Relaxed structures: Al3Co on amorphous Al2O3

The learned potential PET-MAD made the oxide and the electrode by melting and quenching. DFT then relaxed the atoms toward forces of 0.1 eV/Å.

A periodic stack of oxide and electrode (Al118Co20O87), relaxed in r2SCAN:
225
Lattice="10.5 0 0 0 10.5 0 0 0 27.8834" pbc="T T T"
O 8.702 2.39 0.197
O 0.616 6.706 0.345
Al 1.365 3.046 0.362
O 6.257 6.659 0.403
O 4.207 10.199 0.433
O 8.637 8.317 0.478
O 3.166 2.542 0.611
O 8.847 5.786 0.564
Al 8.263 10.127 0.553
Al 4.5 1.343 0.709
O 0.003 3.982 1.111
Al 4.917 5.746 1.075
O 1.622 9.441 1.087
Al 7.216 7.765 1.338
O 0.796 1.506 1.392
O 3.308 6.359 1.421
O 6.741 9.392 1.577
Al 10.286 5.636 1.7
Al 8.961 2.338 1.948
O 8.369 0.64 2.053
O 5.608 1.452 2.088
O 7.63 3.475 2.495
O 5.61 5.061 2.503
Al 6.716 0.134 2.81
Al 1.828 9.542 2.787
O 0.955 6.259 2.917
Al 2.641 6.554 3.017
O 7.234 7.063 2.969
Al 7.508 5.198 3.074
Al 0.826 1.349 3.172
Al 6.212 2.663 3.216
O 9.247 5.522 3.317
O 2.52 0.559 3.427
O 10.016 2.533 3.384
O 0.232 10.103 3.486
O 2.58 8.203 3.708
O 3.203 5.274 4.074
O 5.934 9.49 4.135
O 6.981 1.366 4.193
Al 5.021 5.032 4.184
O 4.91 3.238 4.256
Al 10.46 6.211 4.398
Al 6.493 7.81 4.37
O 6.865 4.839 4.711
O 5.143 6.747 4.826
O 1.222 2.03 5.041
Al 10.361 3.145 5.008
Al 10.405 9.582 5.134
Al 2.442 0.814 5.201
O 0.266 7.793 5.191
O 0.647 4.779 5.307
Al 2.222 8.278 5.524
Al 5.161 10.147 5.638
Al 2.426 4.981 5.678
O 4.089 1.075 5.779
Al 7.619 1.465 5.832
O 1.552 9.897 5.84
O 8.836 2.876 5.857
O 7.413 7.927 5.883
O 9.035 10.372 5.915
Al 4.724 2.756 5.958
O 4.006 8.867 6.085
Al 7.565 4.14 6.198
O 2.687 6.691 6.254
Al 4.412 7.18 6.379
O 6.42 2.779 6.493
O 3.532 3.916 6.462
O 6.591 0.096 6.596
Al 7.855 9.398 6.789
O 8.103 5.446 7.143
Al 7.342 6.924 7.485
O 5.546 6.811 7.616
O 7.936 8.466 8.272
Al 5.058 6.193 9.284
Al 3.969 3.726 9.506
Al 6.498 4.062 9.763
Al 7.617 8.849 10.078
Al 9.148 4.348 10.229
Al 7.628 1.863 10.415
Al 0.273 6.484 10.377
Al 0.74 2.66 10.452
Al 3.125 1.264 10.618
Al 2.752 5.761 10.558
Al 4.247 8.058 10.84
Al 5.541 0.011 10.927
Co 5.292 2.362 10.947
Al 7.139 6.337 11.066
Co 2.798 3.524 11.481
Al 1.028 10.412 11.466
Al 9.567 8.091 11.878
Al 8.777 0.068 12.007
Co 7.279 4.037 11.994
Co 3.445 9.809 12.11
Al 4.768 4.659 12.402
Al 1.772 8.015 12.431
Al 9.267 2.962 12.479
Al 1.154 4.928 12.549
Al 6.553 8.56 12.627
Al 6.683 1.768 12.93
Al 3.987 1.954 12.963
Al 1.344 2.383 12.995
Al 8.818 5.434 13.279
Co 6.561 6.263 13.36
Al 4.274 7.366 13.529
Co 0.144 6.798 13.713
Co 10.304 9.562 13.683
Al 2.152 10.467 14.005
Co 2.867 3.776 14.127
Al 4.975 10.128 14.053
Co 7.562 10.324 14.098
Al 6.667 4.106 14.279
Co 10.478 3.893 14.419
Al 8.382 7.888 14.39
Al 9.911 1.366 14.531
Al 2.215 5.912 14.82
Co 4.707 5.417 14.895
Co 5.96 8.027 15.011
Al 1.152 8.345 15.264
Al 4.563 2.79 15.438
Al 7.223 1.645 15.684
Al 1.847 2.35 15.741
Al 9.132 9.889 15.901
Co 1.04 0.057 16.11
Al 8.74 3.788 16.101
Al 6.88 6.119 16.056
Al 9.833 6.525 16.053
Al 6.325 9.783 16.338
Al 3.584 0.161 16.364
Al 4.017 6.995 16.528
Co 6.303 3.801 16.609
Al 0.82 4.496 16.633
Co 3.237 4.541 16.765
Co 1.541 6.823 17.058
Co 8.163 8.136 17.158
Co 5.549 1.29 17.299
Al 10.176 1.648 17.285
Al 0.05 8.802 17.745
Co 8.078 2.309 17.9
Al 3.777 2.559 18.027
Al 2.624 8.677 18.054
Al 6.073 7.77 18.203
Co 1.543 2.921 18.291
Al 4.969 5.216 18.339
Al 7.552 4.612 18.452
Al 7.62 10.406 18.504
Al 1.706 0.535 18.599
Al 2.008 5.225 18.748
Al 4.76 10.126 18.749
Al 9.208 6.699 18.776
Al 9.923 3.775 18.896
Al 6.244 2.219 19.243
Al 9.322 1.437 19.921
O 4.777 5.131 20.245
O 2.062 6.071 20.344
O 9.642 7.198 20.534
Al 1.537 2.546 20.628
O 5.761 1.99 20.913
Al 6.462 5.218 20.98
Al 3.546 5.78 21.325
Al 0.625 6.562 21.31
O 6.83 6.899 21.251
Al 6.691 0.348 21.431
O 7.584 3.953 21.597
Al 8.35 7.773 21.635
O 7.41 9.236 21.703
Al 9.349 3.705 21.881
O 4.148 7.255 22.132
Al 5.745 8.246 22.064
O 0.015 5.1 22.196
O 5.133 9.978 22.169
Al 6.141 2.935 22.367
O 1.201 7.61 22.604
O 5.62 4.71 22.744
O 7.208 1.452 22.822
O 2.696 5.248 22.786
O 8.966 7.453 23.279
O 4.715 2.159 23.383
Al 4.39 0.32 23.465
Al 2.768 7.018 23.518
O 9.315 3.208 23.566
Al 1.145 4.877 23.586
O 6.273 7.66 23.658
Al 2.891 2.551 23.838
O 2.687 0.726 23.903
Al 5.635 6.011 23.945
Al 8.238 1.987 24.111
Al 0.043 7.555 24.164
O 1.354 3.287 24.288
O 3.116 8.639 24.452
O 1.246 6.309 24.648
O 4.103 6.324 24.741
Al 7.793 7.576 24.69
O 0.305 9.298 24.669
Al 1.951 9.916 24.845
O 5.194 0.302 25.061
O 9.508 1.226 25.066
O 7.863 9.37 25.167
Al 5.231 2.074 25.3
O 6.976 2.404 25.297
O 6.875 6.008 25.294
Al 0.017 2.769 25.386
O 3.731 3.024 25.416
Al 9.454 10.05 25.594
O 9.359 7.35 25.744
Al 4.137 7.79 25.673
Al 6.367 9.872 26.017
O 9.842 4.162 26.133
O 5.575 8.398 26.32
O 2.009 10.201 26.577
O 0.91 2.058 26.828
Al 6.427 5.509 26.89
Al 7.16 2.284 27.136
Al 3.715 3.572 27.093
O 3.023 7.645 27.056
O 7.156 0.409 27.227
O 5.298 2.232 27.206
O 7.261 4.093 27.32
O 9.78 10.244 27.338
O 2.198 4.524 27.427
O 4.762 4.974 27.38
Al 9.579 7.132 27.453
Al 9.045 4.129 27.635
Al 0.825 0.476 27.761
Al 2.223 6.233 27.76
Al 2.903 9.274 27.787

A periodic stack of oxide and electrode (Al118Co20O87), relaxed in r2SCAN:
225
Lattice="10.5 0 0 0 10.5 0 0 0 27.865" pbc="T T T"
O 6.722 2.498 0.042
O 1.997 1.57 0.174
O 6.434 7.432 0.748
Al 8.136 1.526 0.793
Al 1.801 7.991 0.893
O 4.921 3.77 1.141
Al 6.829 4.023 1.122
O 3.738 8.229 1.078
Al 10.225 9.687 1.169
O 1.537 9.76 1.223
O 0.435 3.018 1.345
Al 1.328 4.625 1.34
O 1.992 6.367 1.583
O 10.44 7.991 1.607
Al 2.045 0.889 1.754
O 8.097 2.987 1.908
O 10.124 5.19 1.993
O 9.258 0.373 2.107
Al 9.658 3.554 2.399
O 6.756 5.225 2.503
Al 6.823 7.033 2.49
Al 4.01 3.276 2.575
O 3.442 1.579 2.693
O 2.54 4.265 2.711
Al 10.051 6.752 2.761
Al 4.149 8.401 2.815
Al 2.428 5.943 3.242
O 5.888 8.382 3.226
O 8.409 7.249 3.276
O 1.165 0.761 3.365
O 3.861 6.817 3.633
Al 9.948 0.92 3.683
O 3.222 9.514 3.798
O 9.823 2.701 3.922
O 0.884 6.461 3.939
O 5.066 3.632 3.978
Al 6.775 4.45 4.231
Al 2.708 0.91 4.278
O 8.573 5.067 4.653
O 6.017 0.316 4.817
Al 6.091 9.127 4.918
O 6.335 6.061 5.007
O 9.429 0.041 5.142
O 2.493 2.634 5.089
Al 8.089 6.754 5.057
O 7.408 3.027 5.223
Al 4.627 6.512 5.289
Al 9.273 3.629 5.391
Al 4.022 3.529 5.454
O 7.558 8.436 5.615
Al 3.042 8.938 5.556
Al 0.771 6.464 5.723
O 4.708 8.253 5.731
Al 6.427 1.653 5.815
O 3.639 5.176 5.77
O 2.819 0.169 5.929
O 9.681 7.282 5.869
O 0.477 4.68 6.016
O 1.964 7.694 6.043
Al 9.198 8.972 6.062
O 4.83 2.254 6.389
Al 1.281 3.123 6.383
O 10.117 2.391 6.473
Al 9.247 0.917 6.8
O 7.507 1.01 7.095
Al 3.584 1.186 7.212
O 9.751 9.848 7.507
O 2.303 2.439 7.652
Al 7.067 1.095 8.902
Al 6.901 3.78 9.134
Al 10.087 10.074 9.308
Al 4.331 10.422 9.253
Al 4.776 5.146 9.369
Al 2.351 2.245 9.476
Al 9.253 2.488 9.758
Al 5.069 2.244 10.318
Al 2.841 6.42 10.588
Co 8.556 0.446 10.674
Al 0.69 3.971 10.74
Co 0.703 1.26 10.789
Al 1.493 9.444 10.9
Al 6.428 10.064 10.887
Al 8.322 4.533 11.243
Al 6.434 6.498 11.174
Al 8.542 8.614 11.159
Al 4.187 8.714 11.2
Al 3.462 3.963 11.346
Co 5.941 4.216 11.424
Al 0.273 6.86 11.524
Al 3.103 0.964 11.8
Al 7.14 2.078 12.15
Co 9.459 2.578 12.143
Co 8.619 6.628 12.223
Co 1.881 5.198 12.439
Co 2.288 7.851 12.413
Co 6.105 8.304 12.517
Al 9.816 0.315 12.687
Co 5.304 0.415 12.723
Al 1.247 2.553 12.85
Co 4.834 2.689 12.778
Al 10.119 4.679 13.142
Al 4.028 6.486 13.258
Co 7.885 4.21 13.671
Al 1.623 9.689 13.74
Al 9.503 8.233 13.756
Al 7.257 9.97 13.759
Al 7.042 6.605 13.85
Al 4.278 9.18 13.851
Al 3.146 3.829 14.034
Co 3.034 1.303 14.17
Al 1.225 6.589 14.233
Al 8.755 2.022 14.424
Al 5.704 4.272 14.428
Al 5.406 1.551 14.82
Co 9.334 6.165 14.772
Co 1.007 4.26 15.105
Co 9.362 10.134 15.083
Al 0.838 1.388 15.173
Co 2.873 7.921 15.303
Al 5.152 7.083 15.695
Al 9.1 4.114 15.901
Co 7.118 5.624 15.898
Al 3.042 10.22 15.955
Co 7.049 2.946 16.127
Al 0.634 8.674 16.096
Al 2.89 5.476 16.151
Al 8.211 7.853 16.17
Al 7.567 0.611 16.368
Al 3.173 2.518 16.452
Al 0.286 6.073 16.639
Co 9.647 1.785 16.755
Al 5.442 4.577 17.169
Al 0.825 3.482 17.439
Al 5.867 9.422 17.526
Al 5.625 1.908 17.693
Al 3.597 7.928 17.737
Al 1.18 0.897 17.762
Co 6.028 7.068 17.901
Al 9.442 10.028 17.858
Al 7.945 5.742 18.197
Al 3.727 0.317 18.322
Al 8.235 2.886 18.3
Al 1.9 5.733 18.829
Al 10.259 7.395 18.841
Al 7.688 8.302 19.058
Al 1.705 9.194 19.225
Al 4.538 5.739 19.313
Al 10.011 4.686 19.46
Al 3.145 0.821 20.727
O 4.5 2.16 20.795
O 7.632 8.688 20.845
O 7.329 1.059 20.894
O 1.87 9.97 20.921
O 4.546 4.886 21.039
Al 8.666 2.429 21.065
O 9.991 3.796 21.063
O 9.781 1.005 21.315
O 2.115 2.237 21.362
Al 8.416 10.212 21.461
Al 5.714 1.175 21.551
Al 3.573 3.419 21.593
O 4.501 10.327 21.658
Al 0.959 3.439 21.931
Al 0.504 10.388 21.884
Al 7.202 7.412 21.953
O 5.373 7.489 21.995
O 9.848 9.124 22.219
O 2.205 4.666 22.251
O 7.094 5.595 22.259
Al 5.309 5.753 22.316
Al 4.484 8.885 22.626
O 8.231 2.884 22.889
O 5.976 1.787 23.154
O 7.921 10.356 23.165
O 3.891 3.249 23.425
Al 8.012 4.565 23.414
O 1.02 0.253 23.567
O 0.505 3.09 23.621
O 7.8 7.74 23.567
O 3.058 8.784 23.719
Al 3.057 4.747 23.791
Al 9.038 9.039 23.831
Al 7.577 1.404 23.962
O 4.583 5.7 23.958
O 5.437 9.152 24.109
O 9.414 5.2 24.313
Al 0.3 1.575 24.475
Al 4.946 2.227 24.519
Al 1.573 9.328 24.477
Al 0.346 4.357 24.843
O 0.066 8.468 24.781
Al 6.769 8.361 24.891
O 3.828 0.94 24.987
O 9.184 1.122 24.981
O 7.096 4.668 24.982
O 1.91 5.218 25.048
Al 4.049 9.661 25.129
O 6.456 1.322 25.451
Al 5.452 5.362 25.542
O 8.127 9.262 25.519
O 1.304 1.95 25.836
O 4.817 3.658 25.923
O 6.35 7.004 25.998
O 2.404 9.76 26
Al 8.598 4.908 26.057
O 10.043 3.895 26.372
Al 8.832 0.135 26.516
Al 2.733 1.011 26.505
Al 10.312 7.913 26.455
O 9.055 6.68 26.645
O 5.123 9.282 26.619
Al 2.381 5.808 26.718
O 4.106 6.315 26.755
Al 5.954 0.423 26.906
O 1.395 7.301 27.078
O 9.938 9.413 27.311
O 4.427 1.234 27.415
Al 0.532 2.585 27.418
Al 7.467 6.764 27.373
Al 5.045 2.862 27.491
O 9.538 1.5 27.56
O 1.882 4.389 27.578
O 7.452 5.022 27.6
Al 4.866 7.772 27.6
O 7.448 0.079 27.777

A periodic stack of oxide and electrode (Al118Co20O87), relaxed in r2SCAN:
225
Lattice="10.5 0 0 0 10.5 0 0 0 27.8892" pbc="T T T"
O 8.71 8.203 0.136
O 0.896 0.669 0.26
O 6.267 0.027 0.43
O 8.549 1.817 0.497
O 6.054 7.284 0.543
Al 6.929 8.807 0.458
Al 6.784 5.725 0.611
Al 9.796 6.966 0.739
Al 10.072 1.339 1.197
Al 2.38 1.274 1.327
O 5.311 4.847 1.425
Al 3.78 5.882 1.387
O 8.4 6.046 1.531
Al 2.242 8.558 1.507
Al 7.362 0.78 1.756
O 0.762 7.474 1.772
O 3.417 2.542 2.14
O 6.348 2.091 2.299
O 3.492 7.485 2.314
O 7.284 9.431 2.27
O 2.522 10.184 2.275
O 0.881 1.953 2.409
Al 5.094 3.235 2.387
O 2.497 5.046 2.422
O 9.154 0.725 2.627
Al 1.395 6.293 3.032
Al 8.644 5.816 3.203
O 10.38 5.473 3.339
Al 2.685 3.47 3.506
Al 10.424 1.16 3.749
O 4.409 4.005 3.898
O 8.259 4.262 3.934
Al 7.217 8.739 3.868
Al 2.563 0.056 4.01
O 8.447 7.333 4.101
Al 3.916 7.645 4.116
O 5.768 7.737 4.21
O 2.032 7.17 4.434
O 2.862 1.703 4.576
Al 10.206 4.199 4.571
O 0.849 10.334 4.568
O 3.658 9.383 4.729
O 1.543 4.19 4.825
O 10.171 2.423 4.912
O 7.373 9.98 5.206
O 5.597 2.05 5.376
Al 4.658 4.669 5.485
O 4.168 6.398 5.516
Al 7.759 4.184 5.638
Al 8.986 6.986 5.81
Al 6.964 1.158 5.855
Al 3.992 1.936 5.936
O 6.308 5.132 5.906
O 9.311 5.203 5.932
Al 5.853 7.023 5.926
O 10.445 7.915 6.107
Al 1.639 7.201 6.179
Al 0.57 9.613 6.223
O 8.102 2.541 6.264
O 3.595 3.611 6.486
O 7.483 7.49 6.508
Al 3.811 9.445 6.542
Al 1.903 4.175 6.595
Al 9.838 2.125 6.698
O 5.285 8.562 6.824
O 2.146 8.826 6.767
O 10.325 0.453 7.047
O 3.749 0.62 7.141
Al 7.021 9.204 7.091
O 0.642 3.178 7.334
O 1.824 5.825 7.258
O 6.72 0.47 7.431
Al 3.641 0.833 9.027
Al 7.526 0.848 8.989
Al 10.262 0.494 9.094
Al 0.856 3.058 9.216
Al 2.013 5.657 9.265
Al 8.514 8.991 9.251
Al 4.816 5.153 9.94
Al 5.973 7.52 9.898
Al 8.202 3.12 9.994
Al 9.829 6.864 10.054
Al 1.498 9.241 10.225
Co 1.746 1.108 10.251
Al 5.709 1.619 10.629
Al 3.198 3.016 10.638
Al 7.635 5.435 10.947
Al 3.638 7.575 10.989
Co 1.361 7.031 11.086
Co 7.905 7.733 11.058
Al 0.48 4.761 11.282
Al 6.915 9.813 11.294
Al 10.175 2.157 11.511
Al 3.856 10.365 11.572
Al 5.821 3.761 12.104
Co 5.531 6.255 12.131
Al 10.04 8.526 12.089
Al 3.055 5.237 12.157
Al 1.418 0.499 12.481
Co 9.435 6.164 12.507
Co 1.744 3.061 12.639
Al 7.782 2.135 12.944
Co 5.85 0.494 13.023
Al 5.03 8.522 13.135
Al 1.989 8.321 13.217
Al 3.957 2.145 13.325
Al 7.602 7.522 13.28
Co 1.165 5.96 13.467
Al 8.572 10.249 13.534
Al 10.231 4.054 13.673
Al 7.622 5.021 13.814
Co 9.93 1.703 13.87
Co 3.556 6.743 13.937
Co 0.323 9.838 14.123
Co 3.3 10.248 14.063
Al 4.958 5.004 14.186
Co 6.157 2.983 14.532
Al 10.215 7.538 14.474
Al 1.751 1.628 14.732
Al 2.306 4.387 14.7
Co 6.038 6.991 14.944
Al 6.676 9.227 15.115
Al 5.091 0.835 15.332
Co 7.566 0.871 15.401
Al 8.617 3.046 15.439
Al 4.043 8.347 15.606
Co 10.04 5.359 15.719
Al 1.845 6.636 15.752
Al 1.701 9.694 15.929
Al 4.209 3.298 16.056
Al 8.235 6.886 16.082
Al 9.254 9.773 16.117
Al 6.38 4.956 16.317
Co 0.168 1.125 16.373
Co 4.133 5.947 16.414
Al 0.401 3.41 16.834
Co 0.027 7.91 16.891
Al 6.527 2.412 17.177
Co 2.48 4.349 17.416
Al 5.783 7.539 17.426
Al 2.333 1.889 17.549
Al 6.684 10.251 17.601
Al 3.978 10.273 17.707
Al 8.621 4.571 17.843
Al 8.958 1.626 17.87
Al 0.584 5.824 17.975
Al 2.309 8.109 17.984
Al 0.647 10.192 18.278
Al 4.76 4.069 18.393
Al 8.399 8.175 18.366
Al 3.309 6.075 18.982
Al 6.718 5.728 19.28
O 9.054 1.179 19.639
Al 8.671 9.938 20.218
O 3.439 6.311 20.849
Al 8.265 2.007 20.984
Al 1.079 10.148 21.048
O 6.893 5.885 21.087
O 10.063 9.16 21.116
O 2.863 9.748 21.114
O 7.012 3.219 21.215
O 5.07 0.966 21.339
O 1.497 1.498 21.324
O 3.787 3.167 21.402
Al 3.654 8.126 21.398
O 5.408 8.563 21.375
O 7.663 0.359 21.467
Al 3.289 1.08 21.551
O 9.421 3.148 21.713
Al 5.449 2.667 21.756
Al 3.167 4.792 21.838
O 9.443 5.909 21.944
Al 0.631 2.897 22.025
Al 8.063 4.669 21.951
Al 6.538 7.335 22.034
Al 6.114 10.136 21.981
Al 9.523 7.75 22.083
O 1.399 4.531 22.198
O 7.924 8.274 22.407
O 1.059 9.993 23.016
Al 0.268 5.633 23.101
O 3.209 7.777 23.101
O 0.428 7.391 23.191
O 3.26 1.007 23.355
O 3.94 5.04 23.398
O 5.59 2.609 23.525
O 7.599 4.8 23.632
O 5.88 7.085 23.646
O 0.663 2.375 23.749
Al 1.696 8.489 23.729
O 5.758 10.21 23.702
Al 1.611 0.857 23.942
Al 4.751 1.203 24.334
Al 4.175 6.633 24.337
Al 4.856 3.931 24.5
Al 6.894 6.003 24.64
O 10.476 4.967 24.717
Al 0.279 3.27 25.22
Al 5.639 9.268 25.247
O 3.919 2.68 25.303
O 2.032 9.038 25.334
O 5.431 5.321 25.391
O 2.458 6.414 25.361
O 8.334 6.703 25.542
O 4.501 7.965 25.612
O 1.567 1.068 25.709
O 4.82 0.238 25.857
O 9.289 3.31 26.13
O 10.042 9.415 26.07
Al 9.179 5.211 26.153
Al 8.67 8.409 26.228
O 7.033 9.009 26.271
Al 2.697 2.245 26.417
O 1.608 3.681 26.445
Al 2.936 7.865 26.392
Al 1.091 10.002 26.609
Al 1.706 5.479 26.672
O 6.285 2.41 26.846
Al 7.867 2.944 27.173
Al 5.286 1.094 27.317
O 7.724 4.757 27.324
O 10.489 5.934 27.285
O 2.242 8.895 27.705
O 3.502 1.473 27.783
O 2.899 6.228 27.794

A periodic stack of oxide and electrode (Al118Co20O87), relaxed in r2SCAN:
225
Lattice="10.5 0 0 0 10.5 0 0 0 27.6656" pbc="T T T"
O 8.339 10.045 0.234
Al 4.958 4.404 0.495
O 5.465 2.611 0.638
Al 7.686 6.333 0.626
O 8.309 1.962 0.746
O 5.938 5.808 0.735
O 4.633 0.009 1.164
O 3.331 4.637 1.188
O 0.783 5.871 1.332
O 3.757 7.787 1.254
Al 2.987 9.509 1.3
Al 0.815 1.508 1.433
O 1.465 3.099 1.46
O 7.033 7.837 1.568
Al 6.936 2.394 1.715
Al 2.228 6.929 1.694
Al 8.589 0.173 1.845
O 2.27 0.576 2
Al 5.375 7.267 2.001
O 1.547 8.539 2.204
O 8.497 6.004 2.269
O 7.022 0.747 2.561
O 10.052 1.023 2.596
Al 2.21 4.313 2.606
O 9.146 9.12 2.628
O 6.752 3.715 2.738
Al 10.166 5.586 2.707
Al 5.488 10.424 2.736
Al 8.166 7.668 2.935
O 2.627 6.101 3.222
O 5.34 8.773 3.191
Al 2.947 1.449 3.398
Al 0.194 8.592 3.373
O 5.477 6.275 3.488
O 3.264 3.188 3.563
O 0.626 4.384 3.63
O 10.037 7.004 3.829
O 4.494 0.794 3.91
Al 6.502 4.932 3.923
Al 10.426 0.794 4.3
O 1.634 1.163 4.51
O 7.577 7.622 4.618
Al 5.867 8.212 4.807
O 0.086 9.601 4.808
Al 3.168 6.517 4.883
O 7.867 5.02 5.12
Al 3.94 3.599 5.196
O 5.584 4.128 5.282
O 9.128 1.307 5.362
Al 1.019 4.38 5.397
Al 8.966 6.487 5.416
O 2.784 4.875 5.548
O 6.202 9.904 5.529
O 4.385 7.646 5.621
Al 4.865 0.722 5.745
O 1.952 7.4 5.816
Al 7.596 0.464 6.026
O 10.425 5.524 6.048
O 6.464 1.814 6.12
O 3.706 2.14 6.113
O 0.957 2.854 6.243
Al 7.099 3.589 6.174
Al 2.132 1.264 6.258
O 3.341 10.255 6.347
O 9.598 7.72 6.554
Al 10.206 9.397 6.584
Al 3.064 8.511 6.802
Al 9.976 2.089 6.902
O 8.639 3.267 7.043
Al 0.656 6.897 7.048
O 0.627 0.585 7.106
O 8.615 10.113 7.195
O 1.137 8.792 7.6
Al 8.83 3.894 8.77
Al 1.199 10.163 8.846
Al 8.247 9.943 9
Al 7.144 5.941 9.087
Al 4.595 4.962 9.167
Al 5.789 8.728 9.22
Al 0.841 5.422 9.341
Al 3.003 7.353 9.404
Al 0.177 2.287 9.641
Al 6.46 3.309 9.673
Co 8.201 1.69 9.934
Al 9.858 8.012 9.963
Al 2.885 3.041 10.14
Al 5.988 0.793 10.196
Al 3.563 10.024 10.161
Co 7.563 7.804 10.433
Co 10.143 10.497 10.596
Co 2.908 5.367 10.747
Al 9.159 5.711 11.057
Al 5.249 6.755 11.052
Co 0.969 6.733 11.333
Al 1.683 1.103 11.385
Co 6.872 5.083 11.41
Al 1.242 9.009 11.417
Co 5.464 9.338 11.572
Al 7.906 10.039 11.639
Co 4.064 1.446 11.727
Co 3.249 7.843 11.779
Al 9.529 2.02 11.902
Al 4.645 3.96 11.855
Al 0.922 4.172 11.919
Al 7.091 2.808 12.195
Co 9.518 8.195 12.291
Al 7.617 7.014 12.789
Al 3.441 9.905 12.909
Co 8.999 4.111 13.155
Al 2.658 6.045 13.176
Al 5.865 0.634 13.264
Al 10.135 10.23 13.316
Al 10.393 6.103 13.391
Al 5.147 7.869 13.432
Al 2.72 2.512 13.456
Al 6.256 5.034 13.735
Co 1.071 8.261 13.668
Co 8.303 1.175 13.774
Co 5.209 2.821 13.951
Al 7.546 9.421 14.247
Co 1.304 4.344 14.356
Al 10.318 2.45 14.494
Co 3.21 8.238 14.675
Al 7.421 2.918 14.979
Al 1.777 10.225 14.995
Al 9.548 7.956 15.086
Co 6.957 7.259 15.165
Al 8.548 5.305 15.256
Al 4.104 1.201 15.413
Al 3.552 4.025 15.38
Al 1.575 6.572 15.488
Co 1.917 2.099 15.744
Al 4.566 6.584 15.721
Al 5.179 9.17 15.656
Co 6.458 0.638 15.817
Co 5.973 4.608 16.034
Al 8.897 0.829 16.197
Al 0.773 3.995 16.703
Al 2.84 8.63 17.096
Al 7.577 9.027 17.069
Al 5.736 2.565 17.22
Al 1.124 0.579 17.422
Al 8.305 3.402 17.485
Al 7.188 6.178 17.455
Al 0.171 8.049 17.655
Al 3.069 2.378 17.848
Al 5.012 0.071 18.022
Al 4.512 4.954 17.952
Al 2.07 6.1 18.079
Al 9.727 5.57 18.225
Al 5.218 7.765 18.231
Al 9.593 10.164 18.761
Al 7.393 1.069 18.937
O 9.473 5.436 20.027
O 10.337 10.46 20.546
Al 10.25 6.835 20.849
O 7.747 1.332 20.96
O 2.877 10.32 20.986
O 1.252 7.815 21.079
Al 1.284 9.593 21.102
Al 8.987 4.225 21.177
Al 9.438 1.171 21.442
O 10.137 2.85 21.373
O 7.295 3.935 21.476
Al 3.537 1.29 21.598
O 4.923 2.434 21.568
O 9.038 7.684 21.722
O 0.821 5.45 21.83
Al 6.64 2.357 21.875
O 2.558 2.761 21.975
O 6.245 6.782 21.973
Al 1.081 3.658 22.111
Al 2.119 6.706 22.3
O 3.396 5.372 22.451
O 3.572 7.816 22.514
Al 4.088 3.729 22.604
Al 7.559 7.908 22.587
O 8.968 5.063 22.777
Al 7.177 5.368 22.756
O 1.389 9.847 22.905
Al 4.753 6.5 22.961
Al 3.161 9.427 23.092
O 7.111 9.452 23.141
O 4.031 0.468 23.192
O 9.441 0.696 23.199
O 5.636 4.622 23.257
O 6.625 1.658 23.595
Al 10.424 5.547 23.734
O 0.718 3.886 23.804
Al 7.792 0.308 23.88
O 1.141 6.927 23.879
O 7.521 6.784 24.026
Al 0.393 0.133 24.095
Al 4.96 1.451 24.325
O 4.227 3.037 24.3
O 4.905 6.375 24.81
O 3.12 8.848 24.829
O 1.071 1.488 25.052
Al 5.066 4.535 25.099
Al 0.379 3.126 25.343
Al 1.51 7.995 25.316
O 9.807 5.331 25.376
Al 6.54 6.846 25.492
O 0.653 9.578 25.489
O 8.112 0.068 25.602
O 6.776 4.808 25.785
O 4.866 0.636 25.932
O 9.177 2.733 25.902
Al 8.468 4.406 26.112
O 5.838 8.635 26.118
Al 4.249 9.389 26.055
Al 1.571 0.456 26.497
O 1.128 4.093 26.643
O 4.146 4.195 26.604
O 1.236 7.027 26.721
O 7.799 7.35 26.735
Al 7.515 9.124 26.682
Al 8.912 1.141 26.953
Al 0.21 5.643 27.078
O 2.799 1.834 27.199
O 2.813 9.752 27.181
O 0.198 0.919 27.552
Al 4.448 1.31 27.578
Al 2.528 3.586 27.554
O 8.958 5.157 27.641
